Relaxed surfaces of AgGaO2 (R-3m)

Miller indices refer to the conventional cell with roughly a = 3.0 Å, c = 18.6 Å. A slab's termination, or an adsorbate's site, needn't be the most stable one. Unless it was free, the lattice is the bulk crystal's, which may come from another functional.

A (01-12) slab (6 Ag, 6 Ga and 12 O atoms), relaxed in r2SCAN:
24
Lattice="2.9838 0 0 0 6.4433 0 0 0 27.9739" pbc="T T F"
O 0 3.082 7.239
Ag 0 5.129 7.737
Ga 1.492 2.091 7.862
O 0 0.745 8.245
O 1.492 2.378 9.77
Ga 0 1.156 10.245
Ag 1.492 4.41 10.265
O 1.492 6.426 10.794
O 0 1.655 12.19
Ga 1.492 0.472 12.747
Ag 0 3.682 12.743
O 0 5.71 13.292
O 1.492 0.958 14.682
Ag 1.492 2.986 15.231
Ga 0 6.196 15.227
O 1.492 5.014 15.783
O 0 0.243 17.18
Ag 0 2.258 17.709
Ga 1.492 5.513 17.729
O 0 4.29 18.204
O 1.492 5.924 19.729
Ga 0 4.577 20.112
Ag 1.492 1.539 20.237
O 1.492 3.586 20.735
